Relaxed surfaces of Cd3Li2O4 (R-3m)

Miller indices refer to the conventional cell with roughly a = 3.3 Å, c = 32.0 Å. A slab's termination, or an adsorbate's site, needn't be the most stable one. Unless it was free, the lattice is the bulk crystal's, which may come from another functional.

A (10-17) slab (9 Cd, 6 Li and 12 O atoms), relaxed in r2SCAN:
27
Lattice="3.3048 0 0 -1.6524 12.7502 0 0 0 20.7869" pbc="T T F"
Li 0 5.276 7.271
O 1.652 6.27 7.706
Cd 0 7.95 7.786
O 1.652 9.6 7.845
O 0 0.157 8.034
Cd 0 11.257 7.956
Cd 1.652 1.819 8.141
O 0 3.496 8.228
Li 1.652 4.525 8.734
Li 1.652 6.713 9.636
O 0 7.727 10.135
Cd 1.652 9.434 10.19
O 0 11.088 10.297
Cd 0 0 10.393
O 1.652 1.662 10.49
Cd 0 3.317 10.597
O 1.652 5.023 10.652
Li 0 6.038 11.151
Li 0 8.225 12.053
O 1.652 9.255 12.559
Cd 0 10.931 12.646
Cd 1.652 1.493 12.831
O 1.652 12.593 12.753
O 0 3.15 12.942
Cd 1.652 4.801 13.001
O 0 6.48 13.081
Li 1.652 7.474 13.515

A (10-17) slab with H added as an adsorbate (18 Cd, 1 H, 12 Li and 24 O atoms), relaxed in r2SCAN with the first 28 atoms held:
55
Lattice="6.6097 0 0 -1.6524 12.7502 0 0 0 20.7869" pbc="T T F"
Li 0 5.276 6.021
Li 3.305 5.276 6.021
O 1.652 6.27 6.456
O 4.957 6.27 6.456
Cd 0 7.95 6.536
Cd 3.305 7.95 6.536
O 1.652 9.6 6.595
O 4.957 9.6 6.595
Cd 0 11.257 6.706
Cd 3.305 11.257 6.706
O 0 0.157 6.784
O 3.305 0.157 6.784
Cd 1.652 1.819 6.891
Cd 4.957 1.819 6.891
O 0 3.496 6.978
O 3.305 3.496 6.978
Li 1.652 4.525 7.484
Li 4.957 4.525 7.484
Li 1.652 6.713 8.386
Li 4.957 6.713 8.386
O 0 7.727 8.885
O 3.305 7.727 8.885
Cd 1.652 9.434 8.94
Cd 4.957 9.434 8.94
O 0 11.088 9.047
O 3.305 11.088 9.047
Cd 0 0 9.143
Cd 3.305 0 9.143
O 1.622 1.709 9.313
O 4.987 1.709 9.312
Cd 0 3.327 9.273
Cd 3.304 3.31 9.363
O 1.63 5.007 9.44
O 4.98 5.006 9.44
Li 0 6.048 9.913
Li 3.306 6.061 9.901
Li 0.004 8.227 10.788
Li 3.301 8.235 10.795
O 1.648 9.233 11.312
O 4.962 9.246 11.319
Cd -0.007 10.909 11.4
Cd 3.313 10.909 11.4
O 1.654 12.539 11.506
O 4.957 12.623 11.521
Cd 1.701 1.424 11.616
Cd 4.909 1.425 11.616
O 3.304 3.177 11.727
Cd 1.7 4.863 11.778
Cd 4.911 4.861 11.779
O -0.001 6.46 11.849
O 3.307 6.533 11.841
O -0.002 3.142 12.236
Li 1.652 7.526 12.281
Li 4.958 7.526 12.28
H -0.001 3.084 13.204

A (10-17) slab (18 Cd, 12 Li and 24 O atoms), relaxed in r2SCAN with the first 28 atoms held:
54
Lattice="6.6097 0 0 -1.6524 12.7502 0 0 0 20.7869" pbc="T T F"
Li 0 5.276 6.021
Li 3.305 5.276 6.021
O 1.652 6.27 6.456
O 4.957 6.27 6.456
Cd 0 7.95 6.536
Cd 3.305 7.95 6.536
O 1.652 9.6 6.595
O 4.957 9.6 6.595
Cd 0 11.257 6.706
Cd 3.305 11.257 6.706
O 0 0.157 6.784
O 3.305 0.157 6.784
Cd 1.652 1.819 6.891
Cd 4.957 1.819 6.891
O 0 3.496 6.978
O 3.305 3.496 6.978
Li 1.652 4.525 7.484
Li 4.957 4.525 7.484
Li 1.652 6.713 8.386
Li 4.957 6.713 8.386
O 0 7.727 8.885
O 3.305 7.727 8.885
Cd 1.652 9.434 8.94
Cd 4.957 9.434 8.94
O 0 11.088 9.047
O 3.305 11.088 9.047
Cd 0 0 9.143
Cd 3.305 0 9.143
O 1.652 1.663 9.238
O 4.957 1.663 9.238
Cd 0 3.319 9.341
Cd 3.305 3.317 9.347
O 1.653 5.025 9.4
O 4.957 5.026 9.4
Li 0 6.042 9.899
Li 3.305 6.041 9.899
Li 0 8.225 10.803
Li 3.304 8.224 10.804
O 1.652 9.255 11.307
O 4.957 9.254 11.307
Cd 0 10.931 11.395
Cd 3.305 10.931 11.395
O 1.652 12.594 11.502
O 4.957 12.592 11.502
Cd 1.652 1.496 11.577
Cd 4.957 1.495 11.577
O -0.002 3.15 11.679
O 3.304 3.152 11.692
Cd 1.651 4.802 11.747
Cd 4.957 4.802 11.747
O 0 6.482 11.829
O 3.305 6.483 11.829
Li 1.653 7.477 12.264
Li 4.957 7.477 12.264
